Relaxed structures: GaP/Al0.0625Ga0.9375As0.25P0.75 on GaP(001)

Each layer is strained to the substrate's lattice, and an alloy is one quasirandom cell.

A superlattice of the two layers (Al2As7Ga46P41), relaxed in r2SCAN:
96
Lattice="7.6863 0 0 0 7.6863 0 0 0 32.9207" pbc="T T T"
Ga 3.856 0.041 0.701
Ga 7.676 0.004 0.665
Ga 3.856 3.802 0.7
Ga 7.675 3.84 0.662
P 1.914 0.009 2.028
P 1.913 3.835 2.026
P 5.775 3.835 2.05
P 5.775 0.009 2.051
Ga 1.911 1.922 3.397
Ga 5.775 1.922 3.413
Ga 1.921 5.765 3.381
Ga 5.766 5.765 3.395
P 0.004 5.765 4.75
P 3.84 5.765 4.746
P 0.004 1.922 4.769
P 3.84 1.922 4.751
Ga 3.842 -0.001 6.108
Ga 0.001 3.848 6.115
Ga 3.842 3.845 6.108
Ga 0.001 7.682 6.114
P 1.923 3.845 7.469
P 5.763 3.845 7.468
P 1.923 7.685 7.468
P 5.763 7.685 7.468
Ga 1.922 1.922 8.822
Ga 5.764 1.922 8.826
Ga 1.922 5.765 8.824
Ga 5.764 5.765 8.828
P 0.003 1.922 10.183
P 3.84 1.922 10.182
P 0.003 5.765 10.183
P 3.84 5.765 10.181
Ga 0.004 0 11.541
Ga 0.005 3.844 11.541
Ga 3.838 3.845 11.537
Ga 3.838 7.685 11.538
P 1.925 3.845 12.908
P 5.761 3.845 12.884
P 1.923 7.684 12.908
P 5.763 7.684 12.885
Ga 5.758 1.923 14.233
Ga 5.763 5.763 14.241
Ga 1.928 1.921 14.265
Ga 1.923 5.764 14.273
P 3.859 1.92 15.618
P 7.67 1.918 15.594
P 3.859 5.767 15.621
P 7.67 5.764 15.617
Ga 3.888 0.001 16.985
Al 7.638 0.01 16.965
Ga 3.885 3.843 16.976
Ga 7.646 3.828 16.958
As 1.909 0.012 18.38
P 5.773 0.011 18.386
As 1.914 3.834 18.38
P 5.774 3.833 18.363
Ga 5.805 5.753 19.718
Ga 1.922 1.922 19.849
Ga 5.767 1.935 19.761
Ga 1.876 5.767 19.809
P 3.867 1.933 21.165
P 7.664 1.93 21.166
As 3.866 5.754 21.161
P 7.659 5.756 21.164
Ga 3.894 0.042 22.542
Ga 7.635 0.001 22.509
Ga 7.676 3.841 22.545
Ga 3.851 3.802 22.583
As 1.915 0.005 23.924
P 5.772 0.006 23.927
P 1.914 3.835 23.924
P 5.771 3.837 23.924
Ga 5.77 1.926 25.283
Ga 1.916 1.964 25.338
Ga 1.923 5.719 25.329
Ga 5.764 5.761 25.274
P 3.865 1.93 26.667
P 7.664 1.929 26.664
P 3.865 5.756 26.667
P 7.665 5.755 26.665
Ga 3.886 0 28.023
Al 7.642 0.005 28.011
Ga 3.898 3.844 28.037
Ga 7.634 3.835 28.025
As 1.912 0.012 29.425
P 5.772 0.009 29.427
As 1.916 3.835 29.429
P 5.773 3.836 29.444
Ga 5.766 1.919 30.821
Ga 5.807 5.769 30.781
Ga 1.924 1.922 30.899
Ga 1.876 5.767 30.857
P 3.863 1.921 32.222
P 7.669 1.92 32.218
As 3.861 5.765 32.219
P 7.666 5.767 32.221
